Relaxed structures from a DFT study of interstitial Pd inside the layer in free-standing monolayer 2H-MoS2

They can include metastable forms and reference structures, such as a clean host or a free molecule. Learned potentials proposed many of the starting structures, and made any amorphous part.

A slab (Mo36PdS72), relaxed in r2SCAN+rVV10:
109
Lattice="19.0338 0 0 -9.5169 16.4837 0 0 0 19" pbc="T T F"
Pd 0.001 0.001 7.268
S 0 1.951 8.52
S -7.828 15.508 8.52
S 7.828 15.508 8.519
S 3.187 1.84 8.583
S 6.355 1.832 8.606
S 9.517 1.83 8.614
S 12.679 1.832 8.607
S 15.848 1.84 8.583
S -1.595 4.608 8.594
S 1.595 4.608 8.594
S 4.764 4.587 8.606
S 7.933 4.58 8.614
S 11.101 4.58 8.614
S 14.27 4.587 8.607
S -3.173 7.334 8.615
S 0 7.337 8.613
S 3.173 7.334 8.614
S 6.344 7.326 8.615
S 9.517 7.323 8.614
S 12.69 7.327 8.615
S -4.752 10.068 8.614
S -1.584 10.074 8.619
S 1.584 10.074 8.619
S 4.752 10.068 8.614
S 7.926 10.064 8.607
S 11.108 10.064 8.607
S -6.323 12.798 8.594
S -3.162 12.815 8.613
S 0 12.818 8.619
S 3.163 12.815 8.613
S 6.324 12.798 8.594
S 9.517 12.804 8.584
S -4.729 15.561 8.594
S -1.578 15.564 8.614
S 1.579 15.564 8.614
S 4.729 15.561 8.594
Mo 0 0 10.063
Mo 3.191 0.001 10.13
Mo 15.843 0.001 10.13
Mo -1.596 2.763 10.131
Mo 1.597 2.763 10.13
Mo -7.922 13.719 10.131
Mo 7.922 13.72 10.131
Mo 6.351 -0.001 10.164
Mo 9.517 0 10.173
Mo 12.683 -0.001 10.164
Mo 4.763 2.749 10.153
Mo 7.932 2.748 10.168
Mo 11.102 2.748 10.168
Mo 14.271 2.749 10.153
Mo -3.175 5.5 10.164
Mo 0 5.5 10.158
Mo 3.175 5.5 10.164
Mo 6.346 5.495 10.168
Mo 9.517 5.494 10.171
Mo 12.688 5.495 10.169
Mo -4.758 8.242 10.173
Mo -1.586 8.244 10.174
Mo 1.586 8.244 10.173
Mo 4.758 8.242 10.173
Mo 7.931 8.24 10.169
Mo 11.103 8.24 10.169
Mo -6.341 10.984 10.164
Mo -3.17 10.988 10.174
Mo 0 10.989 10.177
Mo 3.171 10.988 10.173
Mo 6.341 10.984 10.164
Mo 9.517 10.984 10.153
Mo -4.753 13.733 10.158
Mo -1.584 13.735 10.173
Mo 1.584 13.735 10.173
Mo 4.754 13.733 10.158
S 0 1.804 11.641
S -7.954 15.581 11.641
S 7.954 15.582 11.641
S 3.168 1.828 11.694
S 6.34 1.832 11.718
S 9.517 1.833 11.727
S 12.694 1.832 11.718
S 15.867 1.828 11.694
S -1.585 4.572 11.71
S 1.586 4.572 11.71
S 4.758 4.574 11.718
S 7.93 4.578 11.726
S 11.104 4.578 11.726
S 14.277 4.574 11.718
S -3.172 7.324 11.728
S 0 7.322 11.726
S 3.173 7.324 11.728
S 6.346 7.325 11.727
S 9.517 7.326 11.726
S 12.688 7.325 11.727
S -4.76 10.074 11.728
S -1.587 10.073 11.732
S 1.587 10.073 11.732
S 4.76 10.074 11.728
S 7.934 10.076 11.718
S 11.1 10.077 11.718
S -6.35 12.825 11.71
S -3.176 12.823 11.726
S 0 12.821 11.732
S 3.176 12.823 11.725
S 6.35 12.825 11.71
S 9.517 12.826 11.694
S -4.765 15.571 11.709
S -1.588 15.569 11.727
S 1.588 15.569 11.728
S 4.765 15.57 11.709

A slab (Mo36PdS72), relaxed in HSE06:
109
Lattice="18.902 0 0 -9.451 16.3696 0 0 0 19" pbc="T T F"
Pd 0 0 7.247
S 3.167 1.828 8.62
S 6.312 1.819 8.644
S 12.592 1.819 8.645
S 15.737 1.828 8.621
S 0 1.932 8.561
S -1.583 4.575 8.631
S 1.584 4.575 8.631
S 4.732 4.556 8.645
S 14.171 4.556 8.645
S 7.871 9.994 8.645
S 11.031 9.994 8.645
S -6.28 12.71 8.631
S -3.14 12.726 8.65
S 6.281 12.71 8.631
S 9.451 12.714 8.621
S -7.778 15.403 8.559
S 7.779 15.403 8.559
S -4.697 15.453 8.631
S 4.698 15.453 8.631
S 9.452 1.818 8.653
S 7.879 4.548 8.653
S 11.025 4.548 8.653
S -3.151 7.283 8.652
S 0 7.286 8.65
S 3.152 7.283 8.652
S 6.3 7.276 8.653
S 9.451 7.273 8.653
S 12.602 7.276 8.653
S -4.719 9.998 8.652
S -1.573 10.005 8.656
S 1.573 10.005 8.656
S 4.719 9.998 8.652
S 0.001 12.729 8.656
S 3.141 12.726 8.65
S -1.567 15.457 8.651
S 1.568 15.457 8.652
Mo 0.001 0 10.081
Mo 3.167 0.001 10.158
Mo 6.306 -0.001 10.193
Mo 9.451 0 10.202
Mo 12.597 -0.001 10.193
Mo 15.736 0.001 10.158
Mo -1.584 2.742 10.159
Mo 1.585 2.742 10.158
Mo 4.73 2.73 10.183
Mo 7.878 2.729 10.199
Mo 11.026 2.729 10.199
Mo 14.173 2.73 10.183
Mo -3.152 5.461 10.193
Mo 0.001 5.461 10.187
Mo 3.153 5.461 10.193
Mo 6.303 5.457 10.199
Mo 9.452 5.456 10.202
Mo 12.601 5.457 10.199
Mo -4.725 8.185 10.203
Mo -1.575 8.186 10.203
Mo 1.576 8.186 10.203
Mo 4.726 8.185 10.203
Mo 7.876 8.183 10.199
Mo 11.027 8.183 10.199
Mo -6.297 10.908 10.193
Mo -3.149 10.912 10.202
Mo 0 10.913 10.206
Mo 3.149 10.912 10.203
Mo 6.297 10.908 10.194
Mo 9.451 10.908 10.183
Mo -7.867 13.626 10.159
Mo -4.721 13.639 10.186
Mo -1.573 13.64 10.202
Mo 1.574 13.64 10.203
Mo 4.722 13.639 10.187
Mo 7.868 13.626 10.159
S 0.001 1.788 11.659
S 3.145 1.815 11.714
S 6.296 1.819 11.74
S 9.452 1.82 11.749
S 12.607 1.819 11.74
S 15.759 1.815 11.715
S -1.573 4.538 11.73
S 1.574 4.538 11.73
S 4.724 4.542 11.74
S 7.876 4.546 11.748
S 11.027 4.546 11.749
S 14.179 4.542 11.74
S -3.15 7.273 11.749
S 0 7.27 11.746
S 3.151 7.273 11.749
S 6.302 7.274 11.749
S 9.451 7.276 11.749
S 12.601 7.275 11.749
S -4.727 10.005 11.749
S 4.728 10.004 11.749
S 7.879 10.008 11.741
S 11.023 10.008 11.74
S -6.307 12.737 11.73
S -3.154 12.734 11.746
S 3.155 12.734 11.746
S 6.308 12.737 11.731
S 9.452 12.739 11.715
S -7.902 15.476 11.658
S -4.733 15.463 11.729
S -1.577 15.461 11.748
S 1.578 15.461 11.749
S 4.734 15.463 11.729
S 7.903 15.476 11.658
S -1.576 10.003 11.753
S 1.576 10.003 11.753
S 0 12.733 11.753

A slab (Mo36PdS72, charge +2), relaxed in HSE06:
109
Lattice="18.902 0 0 -9.451 16.3696 0 0 0 19" pbc="T T F"
S 6.383 1.847 7.947
S 9.472 1.836 7.947
S 0.046 1.901 7.945
S 1.643 4.62 7.934
S 4.796 4.59 7.948
S 7.92 4.584 7.948
S -1.553 4.71 7.871
S -3.164 7.305 7.949
S 0.022 7.31 7.946
S 3.187 7.297 7.947
S 6.341 7.307 7.946
S 9.471 7.307 7.947
S 12.601 7.291 7.949
S -4.722 10.004 7.945
S -1.578 9.986 7.942
S 1.554 9.974 7.939
S 4.718 9.988 7.945
S 3.043 12.637 7.932
S -6.233 12.716 7.949
S -3.111 12.695 7.939
S -0.029 12.688 7.937
S 4.392 15.305 7.854
S -7.528 15.401 7.937
S -4.51 15.424 7.909
S -1.529 15.44 7.935
S 1.471 15.42 7.937
S 7.484 15.374 7.893
S 15.811 1.747 8.019
S 12.582 1.817 7.956
S 3.275 1.869 7.974
S 14.182 4.534 7.96
S 11.042 4.571 7.951
S 7.892 10.038 7.952
S 11.023 10.038 7.953
S 6.212 12.694 7.966
S 9.438 12.818 7.968
Mo 6.414 0.003 9.5
Pd 0.909 0.267 9.5
Mo 17.452 0.63 9.5
Mo 11.034 2.744 9.5
Mo 14.158 2.712 9.5
Mo 4.831 2.775 9.5
Mo 7.928 2.762 9.5
Mo 1.674 2.872 9.5
Mo -1.54 3.076 9.5
Mo -3.142 5.496 9.5
Mo 0.04 5.512 9.5
Mo 3.207 5.494 9.5
Mo 6.353 5.499 9.5
Mo 9.48 5.491 9.5
Mo 12.615 5.471 9.5
Mo -4.732 8.201 9.5
Mo -1.572 8.189 9.5
Mo 1.592 8.188 9.5
Mo 4.754 8.192 9.5
Mo 7.903 8.219 9.5
Mo 11.033 8.214 9.5
Mo -6.282 10.916 9.5
Mo -3.139 10.894 9.5
Mo -0.014 10.883 9.5
Mo 3.11 10.86 9.5
Mo 6.278 10.898 9.5
Mo 9.455 10.97 9.5
Mo -7.781 13.639 9.5
Mo -4.634 13.627 9.5
Mo -1.561 13.617 9.5
Mo 1.509 13.591 9.5
Mo 4.553 13.552 9.5
Mo 7.769 13.639 9.5
Mo 5.794 16.086 9.5
Mo -5.974 16.325 9.5
Mo 3.001 16.327 9.5
Mo -0.018 16.368 9.5
S 15.811 1.747 10.981
S 12.582 1.817 11.044
S 3.275 1.869 11.026
S 14.182 4.534 11.04
S 11.042 4.571 11.05
S 7.892 10.038 11.048
S 11.023 10.038 11.047
S 6.212 12.694 11.035
S 9.438 12.818 11.032
S 6.383 1.847 11.053
S 9.472 1.836 11.053
S 0.046 1.901 11.055
S 1.643 4.62 11.066
S 4.796 4.59 11.052
S 7.92 4.584 11.052
S -1.553 4.71 11.129
S -3.164 7.305 11.052
S 0.022 7.31 11.055
S 3.187 7.297 11.054
S 6.341 7.307 11.054
S 9.471 7.307 11.053
S 12.601 7.291 11.051
S -4.722 10.004 11.055
S -1.578 9.986 11.058
S 1.554 9.974 11.061
S 4.718 9.988 11.055
S 3.043 12.637 11.068
S -6.233 12.716 11.051
S -3.111 12.695 11.061
S -0.029 12.688 11.063
S 4.392 15.305 11.146
S -7.528 15.401 11.063
S -4.51 15.424 11.091
S -1.529 15.44 11.065
S 1.471 15.42 11.063
S 7.484 15.374 11.107

A slab (Mo36PdS72, charge +1, net moment 1 μB), relaxed in HSE06:
109
Lattice="18.902 0 0 -9.451 16.3696 0 0 0 19" pbc="T T F"
S -1.577 4.787 7.602
S -3.177 7.362 7.634
S 4.549 15.338 7.61
S 9.438 1.825 7.698
S 12.619 1.812 7.671
S 7.866 4.535 7.718
S 11.015 4.541 7.671
S 14.176 4.531 7.653
S 1.614 4.614 7.746
S 3.18 7.281 7.708
S 6.312 7.255 7.713
S 9.443 7.269 7.694
S 12.578 7.281 7.661
S 0.027 7.361 7.661
S -4.742 10.044 7.674
S -1.58 10.045 7.656
S 1.576 10.014 7.667
S 4.735 9.983 7.699
S 7.895 10.004 7.734
S 11.009 10.022 7.727
S -3.161 12.749 7.729
S -0.023 12.737 7.674
S 3.102 12.678 7.674
S 6.276 12.681 7.73
S 1.519 15.447 7.673
S 7.733 15.36 7.739
S -1.59 15.467 7.722
S 15.893 1.717 7.752
S 6.275 1.816 7.782
S 0.009 2.106 7.767
S 4.729 4.5 7.772
S -6.317 12.783 7.841
S -4.7 15.436 7.831
S 9.5 12.792 7.868
S 3.105 1.736 7.975
S -7.999 15.598 8.429
Mo 9.449 0 9.245
Mo 11.043 2.724 9.223
Mo 14.212 2.707 9.201
Mo -1.572 3.139 9.233
Mo 9.458 5.45 9.241
Mo 12.605 5.449 9.202
Mo -3.185 5.563 9.187
Mo 0.005 5.6 9.245
Mo -4.743 8.214 9.2
Mo -1.58 8.24 9.201
Mo 1.587 8.228 9.232
Mo 11.023 8.171 9.239
Mo -3.141 10.91 9.237
Mo -0.002 10.922 9.22
Mo 3.132 10.888 9.235
Mo 1.547 13.621 9.227
Mo 4.634 13.574 9.247
Mo 6.001 16.121 9.242
Mo 3.091 16.341 9.219
Mo 17.741 0.696 9.297
Mo 7.893 2.729 9.281
Mo 3.172 5.501 9.295
Mo 6.312 5.454 9.282
Mo 4.741 8.185 9.256
Mo 7.881 8.169 9.261
Mo -6.283 10.88 9.279
Mo 6.284 10.877 9.271
Mo 9.451 10.895 9.315
Mo -1.559 13.633 9.26
Mo 7.794 13.554 9.332
Mo -3.094 16.363 9.335
Mo 4.751 2.726 9.37
Mo 1.568 2.941 9.418
Mo -4.66 13.608 9.368
Mo -7.788 13.531 9.549
Mo -6.056 16.234 9.564
Pd 1.073 0.517 10.462
S 15.875 1.724 10.692
S 14.186 4.538 10.734
S -3.18 7.352 10.747
S 9.494 1.822 10.797
S 12.637 1.82 10.754
S 11.05 4.542 10.768
S 7.908 4.556 10.817
S -1.636 4.838 10.824
S 3.161 7.334 10.811
S 6.313 7.277 10.817
S 9.465 7.256 10.796
S 12.611 7.258 10.758
S -0.006 7.393 10.784
S -4.699 9.969 10.791
S -1.566 10.014 10.775
S 1.561 10.018 10.787
S 4.704 9.985 10.807
S 7.863 9.963 10.83
S 11.038 9.951 10.824
S -3.065 12.668 10.842
S 0.008 12.714 10.793
S 3.083 12.678 10.795
S 6.202 12.663 10.836
S -1.499 15.441 10.832
S 1.543 15.443 10.783
S 6.364 1.831 10.88
S 4.752 4.583 10.862
S 1.577 4.762 10.883
S -6.168 12.56 10.939
S 9.39 12.668 10.932
S 4.527 15.353 10.856
S 7.661 15.362 10.864
S 3.179 1.851 11.003
S -0.153 2.331 11.016
S -4.471 15.365 11.008
S -7.363 15.035 11.398

A slab (Mo36PdS72, charge +1, net moment 1 μB), relaxed in HSE06:
109
Lattice="18.902 0 0 -9.451 16.3696 0 0 0 19" pbc="T T F"
S -1.572 4.82 7.535
S 4.491 15.32 7.536
S 12.572 1.821 7.623
S 15.818 1.78 7.59
S 0.042 2.102 7.562
S 14.16 4.572 7.623
S 7.654 15.284 7.562
S 9.415 1.827 7.697
S 7.865 4.547 7.733
S 1.634 4.624 7.717
S 11.003 4.561 7.678
S 3.181 7.288 7.725
S 6.317 7.266 7.745
S 9.445 7.285 7.733
S 12.576 7.303 7.697
S -3.177 7.368 7.659
S 0.03 7.37 7.673
S -4.743 10.04 7.734
S -1.589 10.041 7.696
S 1.568 10.007 7.694
S 4.73 9.971 7.725
S 6.264 12.643 7.716
S -0.039 12.725 7.696
S 3.083 12.659 7.673
S 1.482 15.436 7.659
S -1.616 15.457 7.734
S 6.271 1.814 7.784
S 4.738 4.511 7.777
S 7.912 10.011 7.777
S 11.015 10.032 7.784
S -3.171 12.744 7.765
S 3.139 1.717 7.908
S -6.306 12.759 7.904
S 9.536 12.793 7.908
S -4.752 15.452 7.905
S -7.843 15.442 8.148
Mo 17.687 0.703 8.994
Mo 14.19 2.72 9.123
Mo -1.534 3.12 9.097
Mo 5.983 16.138 9.097
Mo 9.433 0 9.244
Mo 11.031 2.726 9.209
Mo -3.166 5.534 9.173
Mo 12.605 5.453 9.209
Mo 0.008 5.57 9.216
Mo -4.735 8.2 9.244
Mo -1.575 8.224 9.229
Mo 1.541 13.621 9.229
Mo 4.631 13.577 9.215
Mo 3.076 16.344 9.173
Mo 6.348 0.002 9.346
Mo 7.882 2.735 9.287
Mo 1.592 2.851 9.292
Mo 3.171 5.494 9.292
Mo 6.312 5.455 9.3
Mo 9.456 5.454 9.264
Mo 1.587 8.217 9.255
Mo 4.735 8.179 9.286
Mo 7.883 8.176 9.3
Mo 11.024 8.176 9.287
Mo -3.139 10.909 9.287
Mo -0.004 10.915 9.252
Mo 3.128 10.886 9.255
Mo 6.278 10.876 9.292
Mo 12.623 10.871 9.346
Mo -1.566 13.633 9.287
Mo 7.778 13.565 9.291
Mo 4.733 2.722 9.369
Mo 9.46 10.909 9.368
Mo -4.657 13.601 9.407
Mo -7.758 13.595 9.598
Mo -6.203 16.29 9.599
Pd -8.917 16.066 10.245
S 15.89 1.738 10.531
S 12.649 1.819 10.708
S 14.2 4.506 10.708
S 9.49 1.823 10.793
S -0.044 2.013 10.778
S 11.055 4.53 10.773
S 7.903 4.551 10.834
S -1.598 4.726 10.78
S 1.561 4.659 10.82
S 12.617 7.239 10.794
S -3.16 7.299 10.767
S -0.001 7.341 10.792
S 3.15 7.308 10.832
S 6.307 7.272 10.846
S 9.461 7.25 10.834
S -4.684 9.95 10.846
S -1.558 9.996 10.812
S 1.563 10.011 10.813
S 4.697 9.987 10.832
S 0.015 12.72 10.812
S 3.093 12.7 10.792
S 6.197 12.689 10.82
S 4.559 15.39 10.78
S 7.688 15.404 10.776
S -1.508 15.451 10.846
S 1.55 15.456 10.767
S 6.349 1.838 10.885
S 4.738 4.579 10.866
S 7.854 9.977 10.866
S 11.033 9.952 10.884
S -3.059 12.679 10.888
S 9.377 12.706 10.95
S 3.135 1.898 10.951
S -6.145 12.563 10.982
S -4.502 15.41 10.982
S -7.27 15.111 11.465

A slab (Mo36PdS72, charge +1, net moment 1 μB), relaxed in HSE06:
109
Lattice="18.902 0 0 -9.451 16.3696 0 0 0 19" pbc="T T F"
S 9.471 1.839 7.948
S 0.045 1.935 7.948
S 7.914 4.584 7.95
S -1.555 4.725 7.879
S 1.638 4.653 7.929
S -3.166 7.314 7.949
S 0.016 7.33 7.945
S 3.179 7.314 7.945
S 6.333 7.31 7.948
S 9.467 7.308 7.949
S -4.725 10.009 7.946
S -1.583 9.998 7.941
S 1.548 9.988 7.939
S 4.708 9.993 7.944
S 3.04 12.646 7.933
S -6.235 12.718 7.946
S -3.115 12.703 7.941
S -0.031 12.698 7.937
S 4.405 15.309 7.858
S -7.56 15.401 7.945
S -4.52 15.427 7.91
S -1.531 15.445 7.935
S 1.475 15.426 7.938
S 7.517 15.369 7.903
S 15.814 1.743 8.024
S 6.376 1.849 7.951
S 12.588 1.819 7.956
S 3.271 1.872 7.979
S 14.185 4.538 7.96
S 4.785 4.598 7.952
S 11.041 4.57 7.952
S 12.599 7.292 7.95
S 7.88 10.036 7.953
S 11.018 10.038 7.956
S 6.2 12.687 7.956
S 9.447 12.81 7.973
Mo 6.41 0 9.5
Mo 9.434 0.002 9.5
Pd 0.938 0.337 9.502
Mo 17.479 0.626 9.501
Mo 11.036 2.744 9.5
Mo 14.165 2.715 9.5
Mo 4.821 2.782 9.501
Mo 7.925 2.763 9.5
Mo 1.684 2.913 9.501
Mo -1.537 3.076 9.501
Mo -3.146 5.507 9.5
Mo 0.032 5.54 9.501
Mo 3.198 5.52 9.501
Mo 6.347 5.501 9.5
Mo 9.477 5.491 9.5
Mo 12.615 5.472 9.5
Mo -4.735 8.206 9.5
Mo -1.576 8.204 9.5
Mo 1.586 8.204 9.5
Mo 4.744 8.201 9.5
Mo 7.897 8.219 9.5
Mo 11.032 8.212 9.5
Mo -6.283 10.92 9.5
Mo -3.143 10.901 9.5
Mo -0.019 10.895 9.5
Mo 3.104 10.869 9.5
Mo 6.266 10.896 9.5
Mo 9.444 10.964 9.5
Mo -7.782 13.615 9.501
Mo -4.641 13.63 9.5
Mo -1.562 13.624 9.5
Mo 1.508 13.598 9.5
Mo 4.553 13.555 9.5
Mo 7.753 13.614 9.5
Mo 5.816 16.088 9.5
Mo -5.975 16.331 9.501
Mo 3.007 16.331 9.5
S 15.814 1.743 10.977
S 6.376 1.848 11.05
S 12.588 1.819 11.043
S 3.271 1.871 11.023
S 14.185 4.538 11.04
S 4.785 4.599 11.049
S 11.041 4.57 11.048
S 12.599 7.292 11.05
S 7.88 10.036 11.047
S 11.018 10.037 11.045
S 6.2 12.687 11.044
S 9.447 12.81 11.028
S 9.471 1.838 11.052
S 0.044 1.935 11.055
S 7.915 4.584 11.051
S -1.556 4.725 11.122
S 1.637 4.654 11.073
S -3.166 7.314 11.052
S 0.016 7.33 11.056
S 3.179 7.315 11.056
S 6.333 7.31 11.052
S 9.467 7.307 11.051
S -4.725 10.009 11.055
S -1.583 9.998 11.059
S 1.548 9.988 11.062
S 4.708 9.993 11.056
S 3.04 12.646 11.068
S -6.235 12.718 11.055
S -3.114 12.703 11.059
S -0.031 12.698 11.063
S 4.404 15.309 11.142
S -7.559 15.4 11.058
S -4.52 15.427 11.091
S -1.531 15.445 11.065
S 1.475 15.426 11.062
S 7.516 15.369 11.098

A slab (Mo36PdS72, net moment 2 μB), relaxed in HSE06:
109
Lattice="18.902 0 0 -9.451 16.3696 0 0 0 19" pbc="T T F"
S -7.244 15.101 7.541
S -6.127 12.557 8.027
S -4.481 15.405 8.027
S 6.356 1.838 8.128
S 3.156 1.883 8.052
S 4.739 4.583 8.138
S 7.857 9.982 8.138
S 11.042 9.955 8.128
S -3.048 12.678 8.127
S 9.403 12.705 8.053
S 9.492 1.825 8.217
S -0.078 2.033 8.207
S 11.056 4.536 8.236
S 7.905 4.553 8.175
S 1.56 4.66 8.172
S -1.599 4.756 8.215
S 12.621 7.246 8.217
S -3.157 7.311 8.241
S 3.151 7.313 8.17
S 6.309 7.276 8.16
S 9.465 7.256 8.175
S 0.003 7.353 8.211
S -4.674 9.953 8.167
S -1.552 10.002 8.199
S 1.565 10.015 8.194
S 4.698 9.992 8.17
S 0.018 12.721 8.199
S 3.089 12.699 8.211
S 6.2 12.696 8.172
S -1.5 15.45 8.167
S 4.538 15.385 8.214
S 7.658 15.429 8.208
S 1.546 15.456 8.241
S 12.642 1.822 8.296
S 14.199 4.519 8.296
S 15.87 1.757 8.441
Pd -8.871 16.045 8.785
Mo -7.734 13.573 9.415
Mo -6.165 16.29 9.414
Mo 4.739 2.728 9.638
Mo 9.463 10.911 9.638
Mo -4.643 13.6 9.606
Mo 7.887 2.738 9.722
Mo 1.605 2.847 9.694
Mo 3.171 5.499 9.706
Mo 6.312 5.459 9.705
Mo 9.457 5.459 9.745
Mo 1.591 8.222 9.749
Mo 4.735 8.185 9.717
Mo 7.884 8.182 9.705
Mo 11.028 8.18 9.722
Mo -6.265 10.871 9.668
Mo -3.129 10.91 9.727
Mo 3.131 10.889 9.749
Mo 6.279 10.883 9.706
Mo -1.556 13.633 9.727
Mo 7.792 13.564 9.694
Mo -3.09 16.368 9.668
Mo 9.437 0.002 9.768
Mo 11.032 2.731 9.799
Mo -3.164 5.547 9.83
Mo 12.607 5.459 9.799
Mo 0.008 5.583 9.782
Mo -4.729 8.205 9.768
Mo -1.569 8.231 9.78
Mo 0.001 10.918 9.759
Mo 1.543 13.621 9.78
Mo 4.625 13.579 9.782
Mo 3.071 16.345 9.83
Mo 17.666 0.72 9.933
Mo 14.186 2.728 9.872
Mo -1.538 3.139 9.88
Mo 5.969 16.141 9.88
S -7.84 15.445 10.831
S 3.152 1.709 11.091
S -6.29 12.754 11.114
S 9.552 12.795 11.091
S -4.734 15.449 11.114
S 6.275 1.819 11.224
S 4.733 4.519 11.225
S 7.909 10.02 11.225
S 11.018 10.035 11.224
S -3.16 12.743 11.249
S 9.418 1.831 11.313
S 1.631 4.613 11.276
S 7.864 4.552 11.274
S 11.005 4.565 11.329
S 3.182 7.288 11.277
S 6.316 7.272 11.257
S 9.445 7.292 11.274
S 12.579 7.306 11.313
S 0.036 7.373 11.331
S -4.733 10.041 11.281
S -1.579 10.042 11.316
S 1.575 10.009 11.312
S 4.735 9.978 11.277
S -0.031 12.725 11.316
S 3.089 12.66 11.331
S 6.275 12.658 11.277
S -1.606 15.457 11.281
S 12.577 1.824 11.379
S 15.823 1.783 11.383
S 0.035 2.076 11.398
S 14.165 4.575 11.379
S -3.169 7.372 11.35
S 7.677 15.31 11.397
S 1.487 15.437 11.35
S -1.563 4.824 11.459
S 4.498 15.32 11.459

A slab (Mo36PdS72, charge -1, net moment 1 μB), relaxed in HSE06:
109
Lattice="18.902 0 0 -9.451 16.3696 0 0 0 19" pbc="T T F"
S 6.289 1.825 7.141
S 9.439 1.826 7.139
S 12.585 1.825 7.139
S 15.735 1.825 7.141
S -1.591 4.558 7.141
S 1.561 4.552 7.145
S 4.713 4.558 7.141
S 7.861 4.555 7.139
S 11.012 4.553 7.138
S 14.163 4.555 7.139
S -3.164 7.283 7.139
S -0.012 7.283 7.142
S 3.135 7.283 7.142
S 6.286 7.283 7.139
S 9.437 7.284 7.138
S 12.587 7.283 7.138
S -4.737 10.011 7.139
S -1.589 10.012 7.141
S 1.561 10.01 7.141
S 4.712 10.012 7.141
S 7.859 10.011 7.139
S 11.012 10.01 7.139
S -6.314 12.737 7.14
S -3.164 12.739 7.142
S -0.013 12.74 7.142
S 3.135 12.74 7.142
S 6.287 12.739 7.142
S 9.436 12.738 7.141
S -4.74 15.469 7.146
S -1.591 15.468 7.142
S 1.561 15.466 7.141
S 4.713 15.468 7.142
S 7.862 15.469 7.146
S -0.015 1.828 7.153
S 3.137 1.828 7.153
S -7.89 15.464 7.153
Mo 3.14 0.006 8.694
Mo 6.287 0.007 8.689
Mo 9.437 0.007 8.686
Mo 12.587 0.007 8.686
Mo 15.737 0.007 8.689
Mo 18.884 0.006 8.693
Mo 1.561 2.739 8.694
Mo 4.721 2.742 8.686
Mo 7.865 2.735 8.685
Mo 11.012 2.735 8.684
Mo 14.159 2.736 8.685
Mo 17.303 2.742 8.686
Mo -0.014 5.465 8.689
Mo 3.136 5.465 8.689
Mo 6.288 5.467 8.685
Mo 9.438 5.464 8.683
Mo 12.587 5.464 8.683
Mo 15.736 5.467 8.685
Mo -1.589 8.193 8.686
Mo 1.561 8.193 8.687
Mo 4.712 8.193 8.686
Mo 7.862 8.192 8.684
Mo 11.012 8.191 8.683
Mo 14.163 8.192 8.684
Mo -3.164 10.92 8.686
Mo -0.014 10.921 8.686
Mo 3.136 10.921 8.686
Mo 6.286 10.92 8.686
Mo 9.435 10.918 8.684
Mo 12.589 10.918 8.684
Mo -4.739 13.648 8.689
Mo -1.589 13.648 8.687
Mo 1.561 13.648 8.687
Mo 4.711 13.648 8.687
Mo 7.861 13.648 8.689
Mo 11.012 13.637 8.686
S 6.293 1.827 10.232
S 9.44 1.827 10.23
S 12.585 1.827 10.23
S 15.732 1.827 10.232
S -1.594 4.56 10.232
S 1.561 4.557 10.236
S 4.717 4.56 10.232
S 7.863 4.556 10.229
S 11.012 4.554 10.228
S 14.161 4.556 10.228
S -3.165 7.283 10.23
S -0.014 7.285 10.232
S 3.136 7.285 10.232
S 6.288 7.283 10.23
S 9.438 7.283 10.228
S 12.586 7.283 10.228
S -4.738 10.01 10.23
S -1.59 10.012 10.231
S 1.561 10.01 10.232
S 4.712 10.012 10.231
S 7.86 10.01 10.23
S 11.012 10.008 10.228
S -6.314 12.734 10.231
S -3.163 12.737 10.232
S -0.013 12.74 10.232
S 3.135 12.739 10.232
S 6.286 12.737 10.232
S 9.436 12.734 10.231
S -4.736 15.467 10.236
S -1.589 15.468 10.232
S 1.561 15.466 10.231
S 4.711 15.468 10.232
S 7.858 15.467 10.236
S -0.018 1.831 10.251
S 3.141 1.83 10.251
S -7.89 15.46 10.251
Pd 1.561 0.91 11.862
